Relaxed structures from a DFT study of cyclo[CCHCHCHCH] adsorbed on Si-terminated C54-TiSi2(111) precovered with 8.8 Si per nm²

They can include metastable forms and reference structures, such as a clean host or a free molecule. Learned potentials proposed many of the starting structures, and made any amorphous part.

A slab (C5H4Si60Ti24), relaxed in rev-vdW-DF2 with the first 30 atoms held:
93
Lattice="11.8869 0 0 -3.2621 11.4608 0 0 0 25" pbc="T T F"
Si 0.07 2.651 6
Si 6.014 2.651 6
Si 2.945 6.471 6
Si 8.889 6.471 6
Si -0.123 10.292 6
Si 5.82 10.292 6
Si 3.042 1.896 6.934
Si 8.986 1.896 6.934
Si -0.026 5.716 6.934
Si 5.917 5.716 6.934
Si 2.849 9.536 6.934
Si 8.792 9.536 6.934
Ti 5.072 0.384 7.256
Ti 11.016 0.384 7.256
Ti 2.004 4.204 7.256
Ti 7.947 4.204 7.256
Ti -1.065 8.024 7.256
Ti 4.879 8.024 7.256
Ti -0.968 3.448 8.19
Ti 4.975 3.448 8.19
Ti 1.907 7.269 8.19
Ti 7.85 7.269 8.19
Ti -1.162 11.089 8.19
Ti 4.782 11.089 8.19
Si 1.062 1.936 8.512
Si 7.005 1.936 8.512
Si 3.937 5.757 8.512
Si 9.88 5.757 8.512
Si 0.868 9.577 8.512
Si 6.812 9.577 8.512
Si 4.019 1.186 9.428
Si 9.961 1.182 9.422
Si 0.947 5.006 9.423
Si 6.891 5.006 9.425
Si -2.118 8.828 9.422
Si 3.812 8.83 9.424
Si 2.912 3.445 9.692
Si 8.856 3.429 9.693
Si -0.156 7.26 9.696
Si 5.781 7.265 9.694
Si 2.71 11.093 9.729
Si 8.662 11.077 9.694
Si 5.92 2.649 10.732
Si -0.035 2.651 10.674
Si 2.835 6.474 10.678
Si 8.784 6.471 10.665
Si -0.223 10.305 10.708
Si 5.71 10.29 10.682
Ti 7.974 1.147 10.984
Ti 2.016 1.151 10.969
Ti -1.042 4.971 10.985
Ti 4.901 4.977 10.992
Ti 1.826 8.8 10.996
Ti 7.772 8.792 10.973
Ti 10.897 0.386 11.924
Ti 1.855 4.195 11.929
Ti 7.833 4.229 11.91
Ti -1.22 8.008 11.919
Ti 4.732 8.034 11.931
Ti 4.907 0.393 12.005
Si 3.879 2.724 12.115
Si 6.794 6.57 12.133
Si 9.87 2.734 12.175
Si 0.853 6.558 12.166
Si -2.221 10.366 12.155
Si 3.725 10.395 12.18
Si 3.808 5.729 13.172
Si 9.803 5.697 13.203
Si 0.74 9.509 13.197
Si 6.717 9.526 13.186
Si 1.028 1.782 13.275
Si 7.222 2.056 13.275
Si 8.577 8.02 13.537
Si 8.854 0.361 13.557
Si -0.201 4.191 13.57
Si 5.773 4.351 13.555
Si 2.662 8.053 13.565
Si 2.791 0.226 13.977
Si 5.044 2.119 14.133
Si 10.782 1.918 14.329
Si 1.718 5.771 14.332
Si 7.698 5.785 14.327
Si -1.379 9.405 14.292
Si 4.621 9.592 14.348
C 4.032 1.865 15.641
C 3.413 0.529 15.854
H 0.809 11.122 16.012
C 3.275 2.788 16.338
H 3.401 3.87 16.299
C 2.319 0.756 16.799
C 2.238 2.101 17.062
H -1.582 11.434 17.203
H 1.496 2.586 17.696

A slab (C5H4Si60Ti24), relaxed in rev-vdW-DF2 with the first 30 atoms held:
93
Lattice="11.8869 0 0 -3.2621 11.4608 0 0 0 25" pbc="T T F"
Si 0.07 2.651 6
Si 6.014 2.651 6
Si 2.945 6.471 6
Si 8.889 6.471 6
Si -0.123 10.292 6
Si 5.82 10.292 6
Si 3.042 1.896 6.934
Si 8.986 1.896 6.934
Si -0.026 5.716 6.934
Si 5.917 5.716 6.934
Si 2.849 9.536 6.934
Si 8.792 9.536 6.934
Ti 5.072 0.384 7.256
Ti 11.016 0.384 7.256
Ti 2.004 4.204 7.256
Ti 7.947 4.204 7.256
Ti -1.065 8.024 7.256
Ti 4.879 8.024 7.256
Ti -0.968 3.448 8.19
Ti 4.975 3.448 8.19
Ti 1.907 7.269 8.19
Ti 7.85 7.269 8.19
Ti -1.162 11.089 8.19
Ti 4.782 11.089 8.19
Si 1.062 1.936 8.512
Si 7.005 1.936 8.512
Si 3.937 5.757 8.512
Si 9.88 5.757 8.512
Si 0.868 9.577 8.512
Si 6.812 9.577 8.512
Si 4.004 1.183 9.423
Si 9.968 1.188 9.428
Si 0.945 5.011 9.443
Si 6.896 5.007 9.411
Si -2.123 8.824 9.425
Si 3.822 8.829 9.426
Si 2.905 3.443 9.713
Si 8.857 3.441 9.69
Si -0.149 7.271 9.704
Si 5.783 7.254 9.691
Si 2.715 11.083 9.699
Si 8.662 11.079 9.699
Si 5.894 2.638 10.669
Si -0.044 2.655 10.694
Si 2.858 6.47 10.728
Si 8.783 6.473 10.667
Si -0.231 10.293 10.683
Si 5.716 10.301 10.671
Ti 2.018 1.159 10.998
Ti 7.957 1.154 10.968
Ti 4.916 4.959 10.962
Ti 1.846 8.802 11.018
Ti 7.771 8.796 10.982
Ti -1.022 4.983 11.069
Ti 4.922 0.388 11.931
Ti 10.875 0.389 11.927
Ti 7.775 4.189 11.897
Ti -1.207 8.032 11.934
Ti 4.761 8.069 11.91
Ti 1.867 4.218 11.955
Si 3.922 2.746 12.177
Si 9.829 2.728 12.165
Si 0.84 6.564 12.154
Si 6.786 6.561 12.174
Si -2.216 10.384 12.172
Si 3.73 10.408 12.158
Si 9.646 5.723 13.1
Si 0.951 1.911 13.22
Si 6.903 1.869 13.183
Si 4.192 5.89 13.223
Si 0.754 9.554 13.203
Si 6.732 9.554 13.185
Si 5.768 4.166 13.535
Si 2.854 0.428 13.565
Si 8.809 0.429 13.551
Si -0.273 4.162 13.644
Si 8.612 8.058 13.567
Si 2.722 8.2 13.628
Si 2.07 5.916 14.133
Si 10.717 1.886 14.328
Si -1.348 9.6 14.344
Si 4.652 9.636 14.345
Si 4.816 1.947 14.358
Si 7.645 5.762 14.362
C 0.11 4.999 15.29
C 1.525 5.102 15.796
H 2.128 4.183 15.86
H -1.703 6.065 15.946
C -0.643 5.848 16.082
C 1.47 5.995 16.956
C 0.181 6.438 17.101
H 2.326 6.248 17.578
H -0.172 7.141 17.854

A slab (C5H4Si60Ti24), relaxed in rev-vdW-DF2 with the first 30 atoms held:
93
Lattice="11.8869 0 0 -3.2621 11.4608 0 0 0 25" pbc="T T F"
Si 0.07 2.651 6
Si 6.014 2.651 6
Si 2.945 6.471 6
Si 8.889 6.471 6
Si -0.123 10.292 6
Si 5.82 10.292 6
Si 3.042 1.896 6.934
Si 8.986 1.896 6.934
Si -0.026 5.716 6.934
Si 5.917 5.716 6.934
Si 2.849 9.536 6.934
Si 8.792 9.536 6.934
Ti 5.072 0.384 7.256
Ti 11.016 0.384 7.256
Ti 2.004 4.204 7.256
Ti 7.947 4.204 7.256
Ti -1.065 8.024 7.256
Ti 4.879 8.024 7.256
Ti -0.968 3.448 8.19
Ti 4.975 3.448 8.19
Ti 1.907 7.269 8.19
Ti 7.85 7.269 8.19
Ti -1.162 11.089 8.19
Ti 4.782 11.089 8.19
Si 1.062 1.936 8.512
Si 7.005 1.936 8.512
Si 3.937 5.757 8.512
Si 9.88 5.757 8.512
Si 0.868 9.577 8.512
Si 6.812 9.577 8.512
Si 4.012 1.191 9.424
Si 9.961 1.192 9.418
Si 0.944 5.015 9.425
Si 6.883 5.004 9.434
Si -2.12 8.83 9.439
Si 3.803 8.834 9.45
Si 2.914 3.453 9.71
Si 8.849 3.452 9.697
Si 5.795 7.25 9.684
Si -0.151 7.278 9.705
Si 2.725 11.089 9.714
Si 8.654 11.086 9.682
Si -0.05 2.646 10.662
Si 5.894 2.662 10.675
Si 2.865 6.503 10.682
Si 8.782 6.464 10.681
Si -0.215 10.3 10.676
Si 5.719 10.311 10.656
Ti 2.029 1.153 11.017
Ti 7.96 1.173 10.972
Ti -1.04 4.977 10.998
Ti 4.88 4.984 11.026
Ti 7.763 8.78 10.983
Ti 1.843 8.817 11.148
Ti 4.932 0.407 11.923
Ti 10.85 0.407 11.899
Ti 7.783 4.199 11.93
Ti 4.832 8.05 11.888
Ti -1.19 8.053 11.949
Ti 1.841 4.183 11.956
Si 0.873 6.543 12.117
Si -2.288 10.401 12.066
Si 3.931 2.749 12.179
Si 9.837 2.734 12.154
Si 6.8 6.534 12.174
Si 3.766 10.429 12.186
Si 6.786 9.609 13.146
Si 0.906 1.841 13.174
Si 6.905 1.914 13.193
Si 9.746 5.709 13.165
Si 3.872 5.807 13.273
Si 0.74 9.722 13.285
Si 8.791 0.443 13.533
Si 2.955 8.128 13.497
Si 2.867 0.458 13.603
Si -0.307 4.122 13.553
Si 5.709 4.244 13.566
Si 8.581 8.048 13.556
Si -1.509 9.519 14.234
Si 10.735 1.916 14.349
Si 1.657 5.411 14.27
Si 4.781 9.655 14.343
Si 4.813 1.973 14.358
Si 7.687 5.786 14.366
C 1.047 6.953 15.149
C 2.005 8.115 15.161
C 1.08 9.341 15.179
C -0.194 7.357 15.556
H -1.048 6.691 15.699
C -0.296 8.84 15.689
H 1.482 10.219 15.704
H 2.728 8.04 15.995
H -0.633 9.207 16.672

A slab (C5H4Si60Ti24), relaxed in rev-vdW-DF2 with the first 30 atoms held:
93
Lattice="11.8869 0 0 -3.2621 11.4608 0 0 0 25" pbc="T T F"
Si 0.07 2.651 6
Si 6.014 2.651 6
Si 2.945 6.471 6
Si 8.889 6.471 6
Si -0.123 10.292 6
Si 5.82 10.292 6
Si 3.042 1.896 6.934
Si 8.986 1.896 6.934
Si -0.026 5.716 6.934
Si 5.917 5.716 6.934
Si 2.849 9.536 6.934
Si 8.792 9.536 6.934
Ti 5.072 0.384 7.256
Ti 11.016 0.384 7.256
Ti 2.004 4.204 7.256
Ti 7.947 4.204 7.256
Ti -1.065 8.024 7.256
Ti 4.879 8.024 7.256
Ti -0.968 3.448 8.19
Ti 4.975 3.448 8.19
Ti 1.907 7.269 8.19
Ti 7.85 7.269 8.19
Ti -1.162 11.089 8.19
Ti 4.782 11.089 8.19
Si 1.062 1.936 8.512
Si 7.005 1.936 8.512
Si 3.937 5.757 8.512
Si 9.88 5.757 8.512
Si 0.868 9.577 8.512
Si 6.812 9.577 8.512
Si 4.016 1.186 9.421
Si 9.956 1.191 9.434
Si 0.949 5.006 9.427
Si 6.885 5.007 9.424
Si -2.125 8.824 9.424
Si 3.827 8.829 9.426
Si 2.913 3.437 9.703
Si 8.85 3.452 9.691
Si -0.156 7.262 9.698
Si 5.785 7.263 9.701
Si 2.722 11.084 9.698
Si 8.661 11.083 9.702
Si 5.911 2.649 10.684
Si -0.019 2.658 10.697
Si 2.843 6.474 10.679
Si 8.781 6.474 10.68
Si -0.235 10.288 10.675
Si 5.708 10.294 10.69
Ti 2.03 1.146 10.983
Ti 7.988 1.159 11.049
Ti -1.031 4.986 11.01
Ti 4.9 4.975 10.989
Ti 1.824 8.791 10.972
Ti 7.773 8.797 10.989
Ti 4.917 0.376 11.92
Ti 10.892 0.392 11.918
Ti 1.866 4.217 11.937
Ti 7.807 4.206 11.941
Ti -1.204 8.028 11.929
Ti 4.736 8.031 11.937
Si 9.86 2.744 12.101
Si 3.918 2.738 12.187
Si 0.865 6.58 12.159
Si 6.797 6.564 12.171
Si -2.21 10.382 12.174
Si 3.69 10.362 12.162
Si 6.843 1.855 13.179
Si 3.856 5.721 13.199
Si 9.756 5.741 13.188
Si 0.772 9.523 13.187
Si 6.706 9.552 13.192
Si 1.192 1.988 13.259
Si 2.896 0.365 13.568
Si 5.736 4.224 13.566
Si -0.168 4.379 13.641
Si 2.669 8.076 13.569
Si 8.611 8.071 13.56
Si 8.805 0.346 13.694
Si 10.915 2.135 14.133
Si 1.768 5.821 14.35
Si 7.659 5.794 14.342
Si -1.321 9.582 14.347
Si 4.593 9.576 14.339
Si 4.798 1.948 14.376
C 9.713 1.192 15.253
H 7.814 10.89 15.755
H 8.206 2.788 15.864
C 10.33 0.144 16.103
C 8.808 1.931 16.164
C 9.804 0.247 17.36
C 8.862 1.344 17.395
H 6.794 11.07 18.205
H 8.285 1.645 18.268

A slab (C5H4Si60Ti24), relaxed in rev-vdW-DF2 with the first 30 atoms held:
93
Lattice="11.8869 0 0 -3.2621 11.4608 0 0 0 25" pbc="T T F"
Si 0.07 2.651 6
Si 6.014 2.651 6
Si 2.945 6.471 6
Si 8.889 6.471 6
Si -0.123 10.292 6
Si 5.82 10.292 6
Si 3.042 1.896 6.934
Si 8.986 1.896 6.934
Si -0.026 5.716 6.934
Si 5.917 5.716 6.934
Si 2.849 9.536 6.934
Si 8.792 9.536 6.934
Ti 5.072 0.384 7.256
Ti 11.016 0.384 7.256
Ti 2.004 4.204 7.256
Ti 7.947 4.204 7.256
Ti -1.065 8.024 7.256
Ti 4.879 8.024 7.256
Ti -0.968 3.448 8.19
Ti 4.975 3.448 8.19
Ti 1.907 7.269 8.19
Ti 7.85 7.269 8.19
Ti -1.162 11.089 8.19
Ti 4.782 11.089 8.19
Si 1.062 1.936 8.512
Si 7.005 1.936 8.512
Si 3.937 5.757 8.512
Si 9.88 5.757 8.512
Si 0.868 9.577 8.512
Si 6.812 9.577 8.512
Si 4.02 1.186 9.423
Si 9.956 1.187 9.425
Si 0.926 5.007 9.436
Si 6.888 5.009 9.438
Si -2.124 8.827 9.424
Si 3.824 8.83 9.417
Si 2.907 3.446 9.713
Si 8.85 3.454 9.709
Si -0.165 7.27 9.679
Si 5.784 7.256 9.687
Si 2.717 11.083 9.698
Si 8.663 11.079 9.691
Si -0.027 2.651 10.684
Si 5.914 2.657 10.691
Si 2.857 6.482 10.689
Si 8.764 6.473 10.666
Si -0.23 10.298 10.68
Si 5.709 10.291 10.671
Ti 7.962 1.15 10.982
Ti 2.037 1.157 10.985
Ti -1.071 4.974 11.041
Ti 4.887 4.967 10.995
Ti 1.836 8.801 10.978
Ti 7.778 8.799 10.994
Ti 4.943 0.386 11.934
Ti 10.872 0.359 11.913
Ti -1.217 8.033 11.908
Ti 4.745 8.043 11.909
Ti 1.871 4.207 11.984
Ti 7.836 4.23 11.98
Si 0.831 6.58 12.054
Si 3.939 2.737 12.177
Si 9.862 2.694 12.151
Si 6.777 6.576 12.178
Si -2.211 10.387 12.174
Si 3.73 10.386 12.165
Si 0.982 1.766 13.212
Si 6.927 1.88 13.206
Si 0.749 9.519 13.162
Si 6.69 9.525 13.182
Si 4.098 5.892 13.293
Si 9.847 5.856 13.321
Si -0.255 4.004 13.397
Si 8.806 0.387 13.537
Si 2.709 8.104 13.531
Si 2.916 0.396 13.577
Si 5.737 4.186 13.554
Si 8.623 8.097 13.577
Si 1.82 5.816 14.074
Si 10.78 1.79 14.327
Si 7.619 5.819 14.31
Si 4.835 1.951 14.369
Si -1.329 9.608 14.354
Si 4.61 9.599 14.357
C -0.886 5.337 14.851
H 0.213 7.234 15.22
C 0.32 6.139 15.344
H 9.696 3.945 15.992
C 10.557 4.614 15.989
C 0.492 5.742 16.744
C -0.487 4.845 17.105
H 1.276 6.138 17.39
H -0.605 4.383 18.083
